Relaxed structures from a DFT study of interstitial H in amorphous InGaZnO4

They can include metastable forms and reference structures, such as a clean host or a free molecule. Learned potentials proposed many of the starting structures, and made any amorphous part.

A periodic cell (Ga24HIn24O96Zn24, charge +1), relaxed in r2SCAN:
169
Lattice="12.747 0 0 0 12.747 0 0 0 12.747" pbc="T T T"
O 6.852 2.891 0.048
O 3.793 7.033 0.124
O 9.921 3.457 0.218
In 7.026 10.156 0.238
In 8.723 1.769 0.267
O 10.457 6.951 0.281
O 6.697 5.683 0.357
O 8.169 12.158 0.422
Zn 5.11 2.032 0.463
O 5.987 8.337 0.559
Ga 9.977 11.464 0.61
In 3.326 11.63 0.64
O 11.244 0.076 0.701
O 9.07 9.598 0.715
In 0.13 3.213 0.786
O 0.976 6.65 1.092
O 1.486 12.591 1.133
Zn 3.897 8.71 1.269
O 12.445 10.262 1.38
O 3.94 0.829 1.461
Zn 3.376 4.021 1.747
Zn 6.971 7.106 1.671
Zn 6.713 4.244 1.792
Zn 10.101 4.009 2.031
O 5.085 3.239 2.135
Ga 10.378 6.953 2.091
O 8.148 1.676 2.244
O 1.757 2.973 2.168
Zn 12.429 12.192 2.162
Ga 2.178 1.147 2.332
O 11.555 2.709 2.342
O 6.993 10.306 2.444
O 3.844 10.455 2.399
O 11.259 5.472 2.639
O 9.662 11.421 2.563
In 7.778 12.417 2.552
O 8.566 7.243 2.687
O 8.33 4.382 2.904
O 3.443 7.776 2.933
In 8.952 9.374 2.888
O 10.925 8.438 3.019
In 1.508 6.844 3.077
Ga 12.375 9.537 3.065
Zn 5.09 1.593 3.23
O 6.186 6.074 3.208
Ga 5.415 10.67 3.338
O 0.594 0.858 3.424
O 3.018 5.176 3.378
O 5.882 12.472 3.617
Ga 4.456 6.425 3.674
O 1.113 8.812 3.914
O 12.029 11.12 3.937
O 3.227 1.546 3.964
Ga 11.955 2.15 4.041
In 8.404 2.554 4.143
Ga 8.005 5.884 4.13
Zn 2.933 9.663 4.142
In 2.299 3.468 4.524
O 8.367 0.277 4.619
In 10.096 11.732 4.63
In 11.389 5.249 4.705
O 4.982 9.606 4.749
O 6.427 2.068 4.848
O 10.241 3.323 4.832
O 0.501 6.291 4.847
O 8.964 9.854 4.892
Zn 0.433 12.352 4.896
O 0.258 3.45 5
O 9.639 6.368 5.01
O 2.349 11.542 5.009
O 11.267 0.789 5.083
Ga 6.63 0.243 5.418
Ga 3.223 0.377 5.409
O 4.445 6.919 5.434
O 7.539 4.613 5.52
Zn 5.84 3.638 5.828
O 3.937 3.665 5.817
O 7.315 7.343 5.786
Ga 5.678 8.285 5.824
In 0.573 7.927 6.117
In 9.491 8.195 6.058
O 11.54 8.933 6.136
O 4.845 12.672 6.075
O 2.248 1.362 6.626
Zn 3.707 5.574 6.568
O 2.214 9.121 6.629
Zn 9.65 3.79 6.698
O 10.176 11.662 6.729
Zn 1.85 10.958 6.836
O 0.168 12.074 6.839
O 11.384 4.902 6.886
Ga 0.203 3.848 7.002
O 1.912 4.569 7.027
Ga 7.211 5.864 6.988
Zn 11.743 10.516 7.138
O 7.13 12.288 7.124
In 10.997 0.814 7.212
O 5.602 5.01 7.384
O 9.361 2.052 7.547
O 5.496 8.852 7.549
O 12.569 2.155 7.6
Ga 8.618 11.397 7.692
In 3.203 2.898 7.823
O 8.406 9.573 7.879
Ga 1.086 0.657 8.018
O 8.495 4.773 8.043
O 10.075 7.209 7.962
In 5.219 12.406 8.092
O 3.393 6.862 8.183
O 0.3 7.197 8.25
In 3.571 8.967 8.246
O 4.842 1.747 8.375
H 7.868 4.174 8.509
Ga 11.569 5.992 8.488
O 2.231 11.94 8.48
O 7.043 6.862 8.722
Zn 9.992 8.978 8.901
O 0.127 4.499 8.97
O 11.638 9.992 9.048
In 1.801 5.742 9.053
In 5.079 6.027 9.164
O 4.68 10.708 9.232
O 9.445 12.026 9.217
O 12.02 0.372 9.261
O 1.837 1.891 9.323
In 6.808 8.952 9.279
O 3.458 4.401 9.354
In 8.981 2.087 9.553
In 8.893 6.378 9.64
Zn 0.26 8.578 9.715
O 2.135 9.384 9.775
In 12.605 2.563 9.932
O 7.089 3.092 9.942
Ga 5.673 1.932 10.009
O 6.153 0.146 10.075
Ga 11.289 11.584 10.059
O 10.657 3.125 10.178
O 10.907 6.012 10.234
Ga 2.026 11.223 10.171
O 8.863 8.353 10.408
O 5.081 7.865 10.504
O 6.981 10.435 10.815
Zn 8.304 11.923 10.819
O 1.882 6.74 10.918
Ga 5.229 11.471 10.867
O 5.462 5.183 11.036
Zn 2.575 1.354 11.06
O 8.655 4.997 11.129
O 0.405 11.35 11.115
O 8.899 0.957 11.19
Zn 3.796 4.054 11.197
Zn 3.148 8.354 11.225
O 3.215 12.22 11.204
O 4.378 2.19 11.359
Ga 10.485 4.473 11.467
O 12.325 8.426 11.536
O 10.322 10.902 11.533
Ga 7.056 4.303 11.608
O 0.724 1.912 11.862
In 10.234 8.733 11.94
Ga 5.492 6.846 12.14
O 12.284 4.639 12.17
Zn 0.111 0.105 12.36
Zn 12.283 6.59 12.353
Ga 2.223 6.104 12.617
Zn 0.649 9.755 12.57
O 2.704 4.348 12.717
O 2.627 9.644 12.666
O 5.269 11.274 12.675

A periodic cell (Ga24HIn24O96Zn24, charge +1), relaxed in HSE06:
169
Lattice="12.747 0 0 0 12.747 0 0 0 12.747" pbc="T T T"
O 6.843 2.905 0.038
O 3.797 7.062 0.111
In 8.7 1.789 0.234
O 9.917 3.453 0.208
In 7.019 10.156 0.218
O 10.463 6.976 0.299
O 6.69 5.692 0.353
O 8.159 12.168 0.383
Zn 5.084 2.049 0.47
O 6.002 8.34 0.557
Ga 9.959 11.491 0.576
In 3.335 11.63 0.649
O 11.262 0.061 0.697
O 9.05 9.607 0.699
In 0.08 3.17 0.76
O 1.012 6.627 1.126
O 1.512 12.608 1.106
Zn 3.885 8.708 1.279
O 12.543 10.251 1.421
O 3.95 0.818 1.5
Zn 6.964 7.104 1.68
Zn 3.323 3.998 1.802
Zn 6.686 4.256 1.797
Zn 10.09 4.008 2.023
O 1.707 2.945 2.072
O 5.068 3.24 2.129
Ga 10.364 6.959 2.106
Zn 12.454 12.162 2.139
O 8.157 1.654 2.209
Ga 2.172 1.166 2.322
O 11.531 2.695 2.335
O 6.995 10.321 2.43
O 3.858 10.446 2.408
O 9.655 11.43 2.539
In 7.777 12.409 2.526
O 11.225 5.471 2.652
O 8.56 7.256 2.693
O 8.31 4.367 2.91
O 3.443 7.732 2.932
In 8.96 9.39 2.862
O 10.924 8.455 2.995
In 1.515 6.824 3.109
Ga 12.389 9.526 3.084
Zn 5.067 1.601 3.239
O 6.184 6.066 3.22
Ga 5.429 10.671 3.341
O 0.597 0.831 3.406
O 3.006 5.14 3.458
O 5.893 12.472 3.616
Ga 4.455 6.402 3.7
O 1.125 8.796 3.935
O 12.017 11.104 3.947
O 3.197 1.609 3.983
Ga 11.988 2.127 4.007
In 8.431 2.511 4.095
Ga 8.014 5.87 4.131
Zn 2.936 9.673 4.127
O 8.372 0.267 4.589
In 10.096 11.732 4.612
In 2.314 3.505 4.712
In 11.375 5.227 4.705
O 6.469 2.077 4.835
O 10.203 3.327 4.833
O 4.995 9.604 4.75
O 0.466 6.302 4.851
O 8.992 9.851 4.865
Zn 0.433 12.336 4.881
O 0.24 3.433 4.983
O 9.644 6.379 4.994
O 2.368 11.56 5.007
O 11.257 0.796 5.062
Ga 6.64 0.251 5.399
Ga 3.228 0.401 5.401
O 4.46 6.914 5.449
O 7.566 4.651 5.562
O 7.322 7.372 5.809
Ga 5.681 8.29 5.837
O 4.021 3.64 5.904
Zn 5.91 3.635 5.858
In 9.502 8.198 6.036
In 0.562 7.926 6.123
O 4.854 12.718 6.071
O 11.541 8.931 6.153
O 2.253 1.369 6.627
Zn 3.773 5.56 6.615
Zn 9.589 3.804 6.676
O 2.188 9.117 6.659
O 10.161 11.688 6.721
Zn 1.855 10.964 6.821
O 0.166 12.074 6.817
O 1.914 4.481 6.916
O 11.371 4.887 6.883
Ga 0.181 3.836 7.003
Ga 7.231 5.908 7.014
Zn 11.725 10.533 7.138
O 7.133 12.283 7.104
In 10.983 0.833 7.182
O 5.638 5.051 7.429
O 9.367 2.064 7.573
O 12.561 2.139 7.595
O 5.477 8.83 7.57
Ga 8.614 11.382 7.679
In 3.21 2.872 7.854
O 10.069 7.205 7.948
O 8.393 9.561 7.851
Ga 1.074 0.643 7.998
O 8.485 4.783 8.076
In 5.242 12.414 8.077
O 3.381 6.845 8.198
In 3.557 8.955 8.247
O 0.303 7.181 8.251
O 4.837 1.718 8.419
H 7.834 4.21 8.53
Ga 11.563 5.992 8.464
O 2.197 11.932 8.474
O 7.067 6.885 8.753
O 0.161 4.485 8.936
Zn 9.98 8.978 8.884
O 11.633 9.986 9.04
In 1.796 5.745 9.079
O 11.972 0.356 9.239
In 5.09 6.062 9.179
O 4.652 10.747 9.197
O 9.404 11.914 9.249
O 1.826 1.869 9.311
O 3.438 4.4 9.337
In 6.823 8.952 9.27
In 8.988 2.189 9.564
In 8.912 6.391 9.656
Zn 0.251 8.586 9.719
O 2.147 9.376 9.775
In 12.604 2.534 9.902
O 7.077 3.101 9.948
Ga 5.689 1.915 10.035
Ga 11.235 11.572 10.04
O 6.177 0.131 10.099
O 10.69 3.137 10.19
O 10.912 5.99 10.205
Ga 2.032 11.218 10.162
O 8.896 8.356 10.414
O 5.081 7.869 10.5
O 6.939 10.413 10.799
Zn 8.171 12.008 10.769
O 1.889 6.718 10.937
Ga 5.19 11.461 10.854
O 5.472 5.203 11.026
Zn 2.569 1.345 11.051
O 8.663 4.989 11.12
O 0.429 11.344 11.104
O 8.897 0.996 11.153
Zn 3.821 4.061 11.182
Zn 3.14 8.351 11.237
O 3.227 12.213 11.192
O 4.376 2.186 11.358
Ga 10.504 4.486 11.47
O 12.334 8.417 11.547
Ga 7.057 4.327 11.617
O 10.394 10.877 11.566
O 0.697 1.909 11.826
In 10.247 8.744 11.95
Ga 5.492 6.864 12.141
O 12.272 4.655 12.206
Zn 0.115 0.09 12.341
Zn 12.298 6.604 12.422
Ga 2.247 6.096 12.635
Zn 0.655 9.774 12.553
O 2.785 4.373 12.729
O 2.643 9.659 12.67
O 5.264 11.271 12.663

A periodic cell (Ga24HIn24O96Zn24, charge -1), relaxed in r2SCAN:
169
Lattice="12.747 0 0 0 12.747 0 0 0 12.747" pbc="T T T"
In 8.704 1.837 0.105
O 6.82 2.966 0.116
O 10.028 3.449 0.202
O 3.778 7.086 0.171
In 7.053 10.191 0.167
O 8.236 12.275 0.247
O 6.758 5.77 0.325
O 10.418 6.95 0.301
Zn 5.068 2.098 0.522
O 5.99 8.389 0.578
Ga 9.989 11.525 0.557
O 11.286 0.107 0.673
O 9.065 9.646 0.682
In 3.359 11.654 0.671
In 0.039 3.157 0.751
O 0.992 6.722 1.117
O 1.528 12.632 1.101
Zn 3.881 8.733 1.306
O 12.576 10.298 1.431
O 3.972 0.836 1.561
Zn 6.972 7.158 1.694
Zn 3.26 4.037 1.794
Zn 6.67 4.315 1.809
Zn 10.083 3.982 2.04
O 1.68 2.952 2.071
O 5.013 3.34 2.112
Ga 10.341 6.95 2.124
Zn 12.441 12.205 2.15
O 8.279 1.712 2.155
Ga 2.15 1.183 2.346
O 11.523 2.68 2.35
O 3.882 10.445 2.425
O 7.034 10.373 2.371
O 9.653 11.49 2.519
In 7.78 12.501 2.5
O 11.26 5.472 2.616
O 8.553 7.302 2.715
O 8.321 4.446 2.877
O 10.94 8.475 2.95
In 8.976 9.432 2.853
O 3.444 7.752 2.963
In 1.51 6.841 3.109
Ga 12.402 9.551 3.092
Zn 5.038 1.666 3.236
O 6.185 6.089 3.209
Ga 5.479 10.654 3.343
O 0.567 0.828 3.413
O 2.995 5.148 3.481
O 5.917 12.439 3.627
Ga 4.454 6.395 3.705
O 1.131 8.818 3.949
O 3.169 1.619 3.988
O 11.991 11.12 3.955
Ga 11.919 2.149 4.055
In 8.364 2.617 4.094
Ga 7.996 5.887 4.203
Zn 2.98 9.643 4.17
O 8.381 0.341 4.605
O 6.383 2.082 4.622
In 10.074 11.771 4.639
In 11.41 5.227 4.684
O 5.077 9.531 4.724
O 10.257 3.318 4.759
In 2.346 3.507 4.772
O 0.497 6.299 4.856
O 8.985 9.864 4.871
Zn 0.408 12.356 4.906
O 0.245 3.436 4.986
O 9.69 6.402 4.955
O 2.381 11.536 4.998
O 11.278 0.784 5.134
Ga 6.638 0.319 5.399
Ga 3.209 0.396 5.394
O 7.658 4.518 5.549
O 4.454 6.903 5.456
O 7.353 7.221 5.821
Ga 5.742 8.214 5.847
O 4.09 3.545 5.97
O 4.849 0.037 6.07
In 0.583 7.931 6.13
In 9.5 8.191 6.066
O 11.553 8.942 6.109
Zn 6.029 3.211 6.319
O 2.183 1.347 6.597
Zn 9.568 3.846 6.608
Zn 3.906 5.473 6.59
O 2.263 9.097 6.611
Zn 1.869 10.932 6.819
O 10.15 11.675 6.767
O 0.18 12.015 6.819
O 1.918 4.459 6.901
O 11.409 4.922 6.851
Ga 0.169 3.824 6.993
Ga 7.332 5.699 7.086
Zn 11.724 10.513 7.141
O 7.109 12.157 7.068
In 10.891 0.858 7.272
H 6.743 2.154 7.271
O 5.661 5.009 7.448
O 5.535 8.84 7.55
O 9.353 2.139 7.555
O 12.534 2.131 7.598
Ga 8.597 11.314 7.701
O 8.421 9.473 7.811
In 3.153 2.837 7.86
Ga 1.032 0.609 7.992
O 10.14 7.24 7.966
O 8.654 4.787 8.096
In 5.24 12.39 8.066
O 3.437 6.804 8.179
O 0.329 7.189 8.25
In 3.605 8.917 8.243
Ga 11.57 5.986 8.468
O 2.204 11.923 8.458
O 4.508 1.513 8.646
O 7.047 6.843 8.795
O 0.157 4.503 8.93
Zn 9.991 8.975 8.925
In 1.82 5.744 9.046
O 11.668 9.948 9.046
O 11.952 0.305 9.226
In 5.113 5.977 9.213
O 4.628 10.717 9.199
O 1.747 1.842 9.32
In 6.842 8.916 9.295
O 9.375 11.713 9.331
In 8.697 2.865 9.397
O 3.422 4.354 9.359
In 8.914 6.325 9.615
Zn 0.277 8.554 9.742
O 2.155 9.362 9.754
In 12.543 2.521 9.889
O 6.68 3.28 10.007
Ga 11.236 11.528 10.042
O 6.16 0.129 10.119
Ga 5.552 1.884 10.1
O 10.663 3.192 10.133
Ga 2.066 11.205 10.143
O 10.918 6.026 10.244
O 8.872 8.315 10.423
O 5.067 7.907 10.511
Zn 8.094 12.274 10.685
O 6.93 10.435 10.773
O 8.652 1.356 10.879
O 1.925 6.759 10.904
Ga 5.181 11.438 10.852
Zn 2.527 1.326 11.036
O 8.624 4.792 11.015
O 0.472 11.331 11.101
Zn 3.721 4.042 11.22
O 5.312 5.266 11.152
Zn 3.163 8.386 11.232
O 3.243 12.203 11.194
O 4.275 2.174 11.469
Ga 10.546 4.487 11.457
Ga 6.94 4.359 11.635
O 12.355 8.402 11.572
O 10.532 10.842 11.62
O 0.664 1.9 11.822
In 10.248 8.729 11.945
O 12.324 4.681 12.183
Ga 5.469 6.921 12.167
Zn 0.139 0.069 12.327
Zn 12.272 6.605 12.45
Ga 2.215 6.151 12.62
Zn 0.66 9.788 12.556
O 2.666 4.404 12.74
O 2.655 9.678 12.672
O 5.294 11.323 12.677

A periodic cell (Ga24HIn24O96Zn24, charge -1), relaxed in HSE06:
169
Lattice="12.747 0 0 0 12.747 0 0 0 12.747" pbc="T T T"
In 8.716 1.843 0.103
O 6.835 2.959 0.105
O 10.035 3.452 0.193
O 3.785 7.089 0.152
In 7.037 10.201 0.191
O 6.755 5.769 0.314
O 10.411 6.99 0.341
O 8.207 12.262 0.251
Zn 5.052 2.109 0.482
O 5.995 8.385 0.576
Ga 9.952 11.532 0.57
O 11.273 0.086 0.691
In 0.016 3.14 0.737
O 9.053 9.664 0.7
In 3.353 11.643 0.674
O 1.016 6.708 1.142
O 1.523 12.618 1.102
Zn 3.904 8.732 1.309
O 3.948 0.836 1.528
O 12.602 10.284 1.471
Zn 6.968 7.146 1.694
Zn 3.224 4.042 1.791
Zn 6.646 4.316 1.809
O 1.66 2.932 2.017
O 4.98 3.347 2.043
Zn 10.095 4.022 2.018
O 8.358 1.682 2.132
Ga 10.315 6.985 2.161
Zn 12.432 12.188 2.158
Ga 2.133 1.181 2.332
O 11.525 2.71 2.357
O 7.019 10.38 2.392
O 3.896 10.453 2.435
In 7.753 12.521 2.541
O 11.233 5.509 2.643
O 9.613 11.511 2.55
O 8.531 7.331 2.738
O 8.316 4.465 2.865
In 8.952 9.461 2.875
O 3.439 7.737 2.96
O 10.913 8.507 2.976
In 1.511 6.851 3.13
Ga 12.386 9.559 3.128
Zn 5.013 1.634 3.166
O 6.172 6.08 3.214
O 0.554 0.828 3.408
Ga 5.481 10.698 3.383
O 2.98 5.141 3.497
O 5.914 12.479 3.616
Ga 4.444 6.389 3.715
O 3.15 1.627 3.976
Ga 11.93 2.154 4.05
In 8.405 2.619 4.026
O 1.129 8.823 3.961
O 11.96 11.13 3.975
Zn 2.974 9.667 4.131
Ga 7.984 5.893 4.206
O 6.391 2.183 4.426
O 8.365 0.406 4.642
In 11.396 5.236 4.696
O 5.07 9.534 4.732
In 10.045 11.801 4.659
O 10.248 3.338 4.767
In 2.351 3.505 4.79
O 0.473 6.323 4.859
O 9 9.873 4.89
Zn 0.398 12.359 4.905
O 0.256 3.431 4.984
O 9.674 6.405 4.968
O 2.386 11.55 5
O 11.266 0.804 5.14
Ga 3.229 0.405 5.383
Ga 6.667 0.543 5.528
O 4.464 6.889 5.464
O 7.641 4.532 5.559
O 7.341 7.227 5.834
Ga 5.732 8.221 5.857
O 4.094 3.544 5.97
O 4.866 0.047 6.055
Zn 6.042 3.286 6.121
In 9.506 8.195 6.067
O 11.556 8.938 6.139
In 0.574 7.93 6.153
O 2.207 1.343 6.603
Zn 9.565 3.835 6.617
Zn 3.918 5.467 6.614
O 2.231 9.09 6.668
H 6.755 1.892 6.817
Zn 1.876 10.938 6.81
O 10.137 11.698 6.782
O 0.182 12.015 6.815
O 1.931 4.429 6.887
O 11.424 4.91 6.853
Ga 0.182 3.814 6.991
Ga 7.338 5.711 7.099
O 7.105 12.13 7.117
Zn 11.708 10.528 7.151
In 10.889 0.867 7.277
O 5.683 4.976 7.463
O 9.357 2.142 7.596
O 12.543 2.119 7.597
O 5.522 8.819 7.572
Ga 8.594 11.303 7.726
O 8.428 9.461 7.826
In 3.175 2.823 7.863
Ga 1.042 0.601 7.978
O 10.144 7.226 7.961
O 8.656 4.786 8.095
In 5.242 12.366 8.052
O 3.44 6.79 8.197
O 0.333 7.172 8.263
In 3.598 8.902 8.259
Ga 11.578 5.974 8.462
O 2.19 11.914 8.464
O 4.626 1.555 8.56
O 7.057 6.836 8.805
O 0.179 4.486 8.923
Zn 9.998 8.953 8.929
In 1.823 5.737 9.066
O 11.664 9.945 9.054
O 11.939 0.296 9.223
In 5.125 5.978 9.206
O 4.604 10.728 9.191
O 1.769 1.826 9.311
O 3.42 4.35 9.344
In 6.855 8.9 9.298
In 8.747 2.865 9.443
O 9.368 11.69 9.356
In 8.927 6.314 9.612
Zn 0.277 8.548 9.764
O 2.163 9.356 9.77
In 12.563 2.493 9.868
O 6.722 3.243 10.002
Ga 11.219 11.519 10.047
O 6.151 0.113 10.134
Ga 5.572 1.869 10.089
Ga 2.06 11.199 10.147
O 10.703 3.175 10.154
O 10.92 5.997 10.226
O 8.896 8.29 10.434
O 5.075 7.889 10.506
Zn 8.086 12.269 10.704
O 6.911 10.401 10.78
Ga 5.178 11.417 10.846
O 8.684 1.344 10.896
O 1.919 6.755 10.909
Zn 2.518 1.311 11.047
O 8.64 4.78 11.005
O 5.344 5.256 11.127
O 0.471 11.324 11.107
Zn 3.743 4.05 11.206
Zn 3.165 8.381 11.247
O 3.231 12.195 11.198
O 4.277 2.174 11.426
Ga 10.574 4.486 11.453
Ga 6.958 4.349 11.627
O 12.34 8.402 11.594
O 10.534 10.844 11.64
O 0.644 1.889 11.81
In 10.238 8.745 11.966
O 12.319 4.7 12.222
Ga 5.477 6.917 12.159
Zn 0.124 0.055 12.338
Zn 12.261 6.623 12.526
Ga 2.219 6.153 12.622
Zn 0.656 9.789 12.575
O 2.685 4.418 12.718
O 2.656 9.674 12.689
O 5.271 11.294 12.667

A periodic cell (Ga24HIn24O96Zn24, charge -1), relaxed in r2SCAN:
169
Lattice="12.747 0 0 0 12.747 0 0 0 12.747" pbc="T T T"
O 2.598 9.636 0.006
In 8.718 1.758 0.142
O 6.798 2.923 0.095
O 9.961 3.411 0.222
In 7.079 10.177 0.191
O 6.776 5.735 0.305
O 10.389 6.914 0.29
O 3.816 7.015 0.261
O 8.309 12.26 0.3
Zn 5.07 2.053 0.484
O 5.999 8.38 0.626
Ga 10.128 11.428 0.619
O 11.225 0.212 0.666
O 9.067 9.612 0.716
In 3.339 11.618 0.666
In 0.143 3.191 0.815
O 0.983 6.597 1.074
O 12.119 10.414 1.238
O 1.472 12.559 1.193
Zn 3.948 8.723 1.322
O 3.926 0.824 1.475
Zn 6.966 7.113 1.7
Zn 3.393 4.061 1.754
Zn 6.726 4.24 1.785
Zn 10.083 3.931 2.046
Ga 10.325 6.93 2.109
O 8.202 1.748 2.215
O 1.795 2.961 2.208
O 5.079 3.245 2.175
Zn 12.349 12.356 2.194
Ga 2.183 1.122 2.373
O 11.59 2.683 2.381
O 7.069 10.397 2.393
O 3.949 10.484 2.41
In 7.836 12.496 2.487
O 11.201 5.433 2.585
O 9.677 11.47 2.565
O 8.54 7.275 2.738
O 8.328 4.411 2.893
O 10.902 8.463 2.94
In 8.958 9.409 2.895
Ga 12.299 9.625 2.925
In 1.534 6.972 3.011
O 3.507 7.836 3.029
Zn 5.091 1.581 3.247
O 6.183 6.052 3.202
O 3.033 5.219 3.368
O 1.186 9.018 3.378
Ga 5.519 10.667 3.358
O 0.6 0.88 3.489
O 5.938 12.492 3.592
Ga 4.477 6.441 3.734
O 12.003 11.166 3.896
O 3.241 1.497 4.004
Zn 2.909 9.718 4.005
Ga 11.912 2.183 4.126
In 8.348 2.626 4.182
Ga 7.995 5.889 4.177
In 2.294 3.467 4.454
O 8.379 0.324 4.618
O 0.319 6.545 4.59
In 11.445 5.248 4.653
O 5.209 9.562 4.743
In 10.092 11.761 4.67
O 10.272 3.318 4.806
O 6.362 2.061 4.886
O 9.055 9.823 4.92
Zn 0.421 12.338 4.925
O 0.271 3.525 4.981
O 9.679 6.322 4.989
O 2.36 11.425 4.982
O 11.274 0.787 5.165
Ga 3.241 0.247 5.393
Ga 6.653 0.228 5.415
O 7.541 4.507 5.466
O 4.557 6.907 5.491
Zn 5.741 3.633 5.851
O 3.79 3.744 5.89
O 7.4 7.216 5.852
Ga 5.809 8.249 5.883
O 4.881 12.572 6.045
In 9.596 8.123 6.075
O 11.678 8.773 6.184
In 0.656 7.565 6.392
O 2.261 1.123 6.645
Zn 3.592 5.685 6.597
Zn 9.739 3.832 6.691
O 2.217 8.984 6.685
O 1.629 5.682 6.833
Zn 1.806 10.81 6.814
O 10.184 11.636 6.782
O 0.166 11.943 6.813
O 11.483 4.943 6.887
H 1.812 3.457 7.031
Ga 0.306 3.904 7.044
Ga 7.328 5.67 7.058
Zn 11.744 10.403 7.118
O 7.164 12.229 7.121
In 10.885 0.842 7.318
O 5.638 4.934 7.348
O 9.296 2.112 7.555
O 12.528 2.123 7.6
O 5.577 8.923 7.569
Ga 8.626 11.301 7.725
In 3.192 2.687 7.856
O 8.427 9.478 7.883
Ga 1.018 0.528 7.999
O 8.655 4.751 8.045
O 10.119 7.183 8.014
In 5.253 12.294 8.066
In 3.63 8.95 8.273
O 4.834 1.602 8.374
O 3.573 6.875 8.351
O 0.214 7.235 8.536
O 2.177 11.818 8.47
Ga 11.575 5.944 8.568
O 7.018 6.774 8.787
Zn 9.997 8.919 8.947
O 0.225 4.474 8.97
In 1.837 5.835 9.05
O 11.629 9.958 9.07
O 11.994 0.284 9.241
In 5.153 5.816 9.179
O 1.805 1.725 9.345
O 3.397 4.309 9.27
In 6.842 8.868 9.346
O 4.619 10.695 9.254
O 9.394 11.838 9.311
In 8.723 2.846 9.437
In 8.889 6.271 9.622
O 2.168 9.344 9.831
In 12.607 2.5 9.872
O 6.664 3.3 9.938
Zn 0.252 8.648 9.852
Ga 5.587 1.865 10.046
Ga 11.199 11.536 10.036
O 6.117 0.101 10.104
O 10.699 3.104 10.165
Ga 2.05 11.183 10.178
O 10.877 5.941 10.306
O 8.847 8.257 10.443
O 5.135 7.945 10.608
Zn 8.114 12.236 10.719
O 6.977 10.451 10.797
O 8.541 1.353 10.9
O 2.004 6.726 10.947
Ga 5.201 11.411 10.887
O 8.61 4.699 10.98
Zn 2.518 1.281 11.113
Zn 3.669 4.002 11.145
O 5.275 5.224 11.159
O 0.465 11.332 11.151
O 3.237 12.168 11.234
Zn 3.182 8.369 11.274
O 4.289 2.147 11.389
Ga 10.542 4.406 11.488
Ga 6.918 4.317 11.619
O 10.459 10.84 11.589
O 12.335 8.395 11.653
O 0.72 1.896 11.879
In 10.23 8.71 11.963
O 12.314 4.623 12.211
Ga 5.483 6.901 12.177
Zn 0.102 0.08 12.355
Zn 12.253 6.56 12.454
Ga 2.263 6.09 12.634
Zn 0.607 9.827 12.619
O 2.676 4.313 12.734
O 5.301 11.285 12.702
